Relaxed structures: P63/mmc Zr(0001) on Fm-3m BaF2(111)

13 cells of Zr(0001) on 7 of BaF2(111), with [2-750] along [2-31]; the film is strained by −1.3% and −1.3% in the plane and +0.9% along its normal. The learned potential PET-MAD placed the film on the substrate, for up to three pairs of terminations. DFT then relaxed up to 6 Å on each side of the interface, with the rest of the substrate held and the rest of the film rigid, and the same atoms of each slab alone.

The interface (Ba42F84Zr65), relaxed in r2SCAN+rVV10:
191
Lattice="-2.1762 11.3079 0 -8.7048 -7.5386 0 0 0 46.08" pbc="T T F"
F -6.528 -3.771 6.815
F -8.704 -0.002 6.815
F -4.352 -0.002 6.815
F -6.528 3.768 6.815
F -2.176 3.768 6.815
F -4.352 7.537 6.815
F -2.176 11.306 6.815
Ba -8.708 -2.518 7.64
Ba -4.355 -2.518 7.64
Ba -6.532 1.251 7.64
Ba -2.179 1.251 7.64
Ba -8.708 5.02 7.64
Ba -4.355 5.02 7.64
Ba -2.179 8.79 7.64
F -8.706 -5.029 8.547
F -6.529 -1.26 8.547
F -2.177 -1.26 8.547
F -8.706 2.509 8.547
F -4.353 2.509 8.547
F -6.529 6.278 8.547
F -2.177 6.278 8.547
F -8.704 -2.511 10.284
F -4.352 -2.511 10.284
F -6.528 1.258 10.284
F -2.175 1.258 10.284
F -8.704 5.028 10.284
F -4.352 5.028 10.284
F -2.175 8.797 10.284
Ba -8.709 -5.026 11.193
Ba -6.533 -1.257 11.193
Ba -2.181 -1.257 11.193
Ba -8.709 2.512 11.193
Ba -4.357 2.512 11.193
Ba -6.533 6.282 11.193
Ba -2.181 6.282 11.193
F -6.529 -3.769 12.095
F -8.705 0 12.095
F -4.352 0 12.095
F 0 0 12.095
F -6.529 3.769 12.095
F -2.176 3.769 12.095
F -4.352 7.539 12.095
F -8.705 -5.026 13.871
F -6.529 -1.256 13.871
F -2.176 -1.256 13.871
F -8.705 2.513 13.871
F -4.352 2.513 13.871
F -6.529 6.282 13.871
F -2.176 6.282 13.871
Ba -6.529 -3.769 14.76
Ba -8.705 0 14.76
Ba -4.352 0 14.76
Ba 0 0 14.76
Ba -6.529 3.769 14.76
Ba -2.176 3.769 14.76
Ba -4.352 7.539 14.76
F -8.705 -2.513 15.648
F -4.352 -2.513 15.648
F -6.529 1.256 15.648
F -2.176 1.256 15.648
F -8.705 5.026 15.648
F -4.352 5.026 15.648
F -2.176 8.795 15.648
F -6.529 -3.769 17.425
F -8.705 0 17.425
F -4.352 0 17.425
F 0 0 17.425
F -6.529 3.769 17.425
F -2.176 3.769 17.425
F -4.352 7.539 17.425
Ba -8.705 -2.513 18.314
Ba -4.352 -2.513 18.314
Ba -6.529 1.256 18.314
Ba -2.176 1.256 18.314
Ba -8.705 5.026 18.314
Ba -4.352 5.026 18.314
Ba -2.176 8.795 18.314
F -8.705 -5.026 19.202
F -6.529 -1.256 19.202
F -2.176 -1.256 19.202
F -8.705 2.513 19.202
F -4.352 2.513 19.202
F -6.529 6.282 19.202
F -2.176 6.282 19.202
F -8.705 -2.513 20.979
F -4.352 -2.513 20.979
F -6.529 1.256 20.979
F -2.176 1.256 20.979
F -8.705 5.026 20.979
F -4.352 5.026 20.979
F -2.176 8.795 20.979
Ba -8.713 -5.064 21.833
Ba -6.493 -1.246 21.834
Ba -2.203 6.308 21.833
Ba -2.174 -1.256 21.919
Ba -8.697 2.545 21.903
Ba -4.383 2.503 21.902
Ba -6.505 6.259 21.903
F -6.524 -3.784 22.663
F -8.696 0.011 22.668
F -2.189 3.771 22.665
F -4.311 0.026 22.836
F -6.527 3.768 22.846
F -4.394 7.559 22.835
F -2.172 11.26 22.836
F -8.732 -5.1 24.458
F -6.455 -1.249 24.455
F -2.221 6.342 24.458
F -8.646 2.547 24.643
F -4.407 2.543 24.643
F -6.522 6.213 24.642
F -2.169 -1.257 24.651
Ba -6.605 -3.769 25.257
Ba -8.673 -0.066 25.26
Ba -2.13 3.829 25.258
Ba -4.274 0.038 25.607
Ba -4.42 7.578 25.609
Ba -2.17 11.226 25.623
Ba -6.526 3.765 25.706
F -8.703 -2.511 26.29
F -4.716 -2.504 26.472
F -6.601 0.857 26.484
F -1.984 1.566 26.486
F -3.962 5.15 26.495
F -8.982 5.288 26.497
F -2.007 8.48 26.486
Zr -7.162 -5.485 28.623
Zr -5.343 -2.627 28.585
Zr -8.679 -2.547 28.591
Zr -6.875 0.294 28.604
Zr -1.768 2.183 28.6
Zr -3.337 5.196 28.618
Zr -1.556 8.036 28.608
Zr -3.745 -0.165 29.321
Zr -5.037 2.698 29.306
Zr -8.212 2.986 29.28
Zr -6.341 5.585 29.272
Zr -4.511 8.127 29.324
Zr -2.622 10.888 29.337
Zr -8.852 -4.361 31.302
Zr -7.029 -1.734 31.279
Zr -1.514 6.076 31.27
Zr -5.747 -4.516 31.412
Zr -8.433 1.03 31.424
Zr -3.193 3.475 31.417
Zr -3.872 -2.119 31.591
Zr -2.07 0.668 31.598
Zr -5.374 0.807 31.572
Zr -9.65 4.242 31.579
Zr -4.549 6.225 31.571
Zr -2.737 8.988 31.586
Zr -6.537 3.78 31.708
Zr -7.348 -5.424 34.14
Zr -5.506 -2.814 34.14
Zr -8.687 -2.524 34.14
Zr -3.665 -0.205 34.14
Zr -6.845 0.085 34.14
Zr -10.026 0.375 34.14
Zr -1.823 2.405 34.14
Zr -5.004 2.695 34.14
Zr -8.184 2.985 34.14
Zr -3.162 5.304 34.14
Zr -6.343 5.594 34.14
Zr -4.502 8.204 34.14
Zr -2.66 10.813 34.14
Zr -5.675 -4.655 36.761
Zr -8.856 -4.365 36.761
Zr -3.834 -2.046 36.761
Zr -7.015 -1.755 36.761
Zr -1.993 0.564 36.761
Zr -5.173 0.854 36.761
Zr -8.354 1.144 36.761
Zr -3.332 3.464 36.761
Zr -6.512 3.753 36.761
Zr -9.693 4.043 36.761
Zr -1.49 6.073 36.761
Zr -4.671 6.363 36.761
Zr -2.83 8.973 36.761
Zr -7.363 -5.427 39.206
Zr -5.521 -2.818 39.206
Zr -8.702 -2.528 39.206
Zr -3.68 -0.208 39.206
Zr -6.861 0.082 39.206
Zr -10.041 0.372 39.206
Zr -1.839 2.401 39.206
Zr -5.019 2.691 39.206
Zr -8.2 2.981 39.206
Zr -3.178 5.301 39.206
Zr -6.358 5.591 39.206
Zr -4.517 8.2 39.206
Zr -2.676 10.81 39.206

The strained slab of P63/mmc Zr(0001) alone (Zr65), relaxed in r2SCAN+rVV10:
65
Lattice="-2.1762 11.3079 0 -8.7048 -7.5386 0 0 0 24" pbc="T T F"
Zr -7.354 -5.407 6.925
Zr -5.513 -2.797 6.925
Zr -8.693 -2.507 6.925
Zr -3.671 -0.187 6.925
Zr -6.852 0.103 6.925
Zr -10.032 0.392 6.925
Zr -1.83 2.422 6.925
Zr -5.01 2.712 6.925
Zr -8.191 3.002 6.925
Zr -3.169 5.322 6.925
Zr -6.349 5.611 6.925
Zr -4.508 8.221 6.925
Zr -2.667 10.83 6.925
Zr -5.667 -4.636 9.353
Zr -8.848 -4.346 9.353
Zr -3.826 -2.027 9.353
Zr -7.006 -1.737 9.353
Zr -1.984 0.583 9.353
Zr -5.165 0.873 9.353
Zr -8.346 1.163 9.353
Zr -3.324 3.482 9.353
Zr -6.504 3.772 9.353
Zr -9.685 4.062 9.353
Zr -1.482 6.092 9.353
Zr -4.663 6.382 9.353
Zr -2.821 8.991 9.353
Zr -7.344 -5.42 11.997
Zr -5.503 -2.81 11.997
Zr -8.683 -2.52 11.997
Zr -3.661 -0.201 11.997
Zr -6.842 0.089 11.997
Zr -10.023 0.379 11.997
Zr -1.82 2.409 11.997
Zr -5.001 2.699 11.997
Zr -8.181 2.989 11.997
Zr -3.159 5.308 11.997
Zr -6.34 5.598 11.997
Zr -4.498 8.208 11.997
Zr -2.657 10.817 11.997
Zr -5.672 -4.651 14.619
Zr -8.853 -4.361 14.619
Zr -3.831 -2.042 14.619
Zr -7.011 -1.752 14.619
Zr -1.989 0.568 14.619
Zr -5.17 0.858 14.619
Zr -8.351 1.148 14.619
Zr -3.329 3.467 14.619
Zr -6.509 3.757 14.619
Zr -9.69 4.047 14.619
Zr -1.487 6.077 14.619
Zr -4.668 6.367 14.619
Zr -2.826 8.976 14.619
Zr -7.359 -5.423 17.064
Zr -5.518 -2.814 17.064
Zr -8.699 -2.524 17.064
Zr -3.677 -0.204 17.064
Zr -6.857 0.086 17.064
Zr -10.038 0.376 17.064
Zr -1.835 2.405 17.064
Zr -5.016 2.695 17.064
Zr -8.197 2.985 17.064
Zr -3.175 5.305 17.064
Zr -6.355 5.595 17.064
Zr -4.514 8.204 17.064
Zr -2.672 10.814 17.064
